Relaxed point defects in La5Ir2O12 (C2/m)

Each is one defect in a periodic cell, named by the atoms that it adds and removes. Nearby atoms may have rearranged, and its site needn't be the most stable one. Unless it was free, the lattice is the bulk crystal's, which may come from another functional.

One O vacancy (Ir12La30O71), relaxed in r2SCAN:
113
Lattice="8.7132 3.1017 -7.3131 0.0009 12.3997 -0.0019 10.6231 24.7989 7.3512" pbc="T T T"
Ir 8.702 7.789 -7.273
Ir 8.705 10.859 -7.278
Ir 8.702 14.173 -7.283
O 8.321 6.146 -6.093
O 8.332 9.324 -6.056
O 8.322 12.542 -6.095
La 10.363 12.398 -4.693
La 10.365 18.578 -4.688
O 5.787 4.612 -4.2
O 5.782 7.751 -4.215
O 5.778 10.841 -4.215
O 12.2 13.931 -4.206
O 5.78 13.97 -4.194
O 12.214 17.067 -4.183
O 12.207 20.131 -4.203
O 12.217 23.265 -4.193
La 7.578 9.293 -3.632
La 14.014 18.62 -3.622
La 14.026 24.793 -3.625
La 7.54 15.484 -3.521
O 9.385 10.84 -3.071
O 9.362 13.97 -3.061
O 9.361 17.014 -3.067
O 9.38 20.153 -3.065
La 4.763 6.194 -2.603
La 4.758 12.389 -2.597
La 11.203 15.492 -2.587
La 11.213 21.695 -2.595
La 2.865 3.09 -1.174
La 2.836 9.284 -1.209
O 6.808 9.296 -1.18
O 6.839 12.396 -1.202
La 9.332 12.39 -1.174
O 6.819 15.5 -1.185
O 6.833 18.595 -1.198
La 9.325 18.6 -1.176
O 13.256 18.593 -1.165
O 13.289 21.687 -1.197
La 15.778 21.714 -1.16
O 13.266 24.797 -1.179
O 13.268 27.905 -1.193
La 15.731 27.924 -1.192
O 4.572 7.671 -0.566
O 4.584 13.872 -0.566
O 4.567 17.121 -0.56
O 11.024 23.166 -0.551
O 17.446 29.482 -0.555
O 4.564 10.924 -0.55
O 11.011 16.97 -0.544
O 11.024 20.224 -0.548
O 11.022 26.423 -0.547
O 17.519 26.396 -0.513
O 17.464 32.482 -0.506
O 17.442 35.755 -0.541
Ir 6.437 10.823 0.026
Ir 6.451 13.967 0.03
Ir 6.436 17.029 0.035
Ir 12.896 20.122 0.039
Ir 6.436 20.17 0.026
Ir 12.9 23.265 0.025
Ir 12.897 26.326 0.03
Ir 12.881 29.472 0.044
O 1.854 4.578 0.619
O 1.896 7.852 0.603
O 1.806 10.895 0.579
O 8.323 13.869 0.606
O 1.889 13.983 0.59
O 8.312 17.125 0.607
O 8.308 20.067 0.603
O 14.765 23.171 0.625
O 8.312 23.321 0.601
O 14.77 26.424 0.614
O 14.749 29.371 0.631
O 14.765 32.616 0.617
La 3.597 12.421 1.244
O 6.075 15.495 1.232
La 3.554 18.612 1.222
O 6.071 21.697 1.232
La 10.009 21.691 1.23
O 12.527 24.796 1.23
La 10.008 27.903 1.244
O 12.513 31.001 1.249
O 6.065 12.397 1.257
O 6.044 18.601 1.257
O 12.502 21.699 1.26
O 12.493 27.891 1.265
La 16.483 30.968 1.252
La 16.49 37.202 1.255
La 8.133 24.793 2.65
La 8.122 18.595 2.651
La 14.564 27.895 2.665
La 14.584 34.09 2.652
O 9.942 20.132 3.117
O 9.965 23.26 3.111
O 9.955 26.334 3.128
O 9.953 29.465 3.137
La 11.785 24.793 3.607
La 11.748 31.011 3.728
O 7.107 26.37 4.239
O 7.122 17.033 4.27
O 7.122 20.166 4.253
O 7.13 23.233 4.264
O 13.56 26.331 4.27
O 13.557 29.463 4.275
O 13.578 32.53 4.265
O 13.562 35.658 4.254
La 8.981 21.687 4.745
La 8.943 27.891 4.756
O 11.053 33.916 6.029
O 11.017 24.829 6.07
O 11.009 27.987 6.156
O 10.981 30.996 6.201
Ir 10.646 26.243 7.278
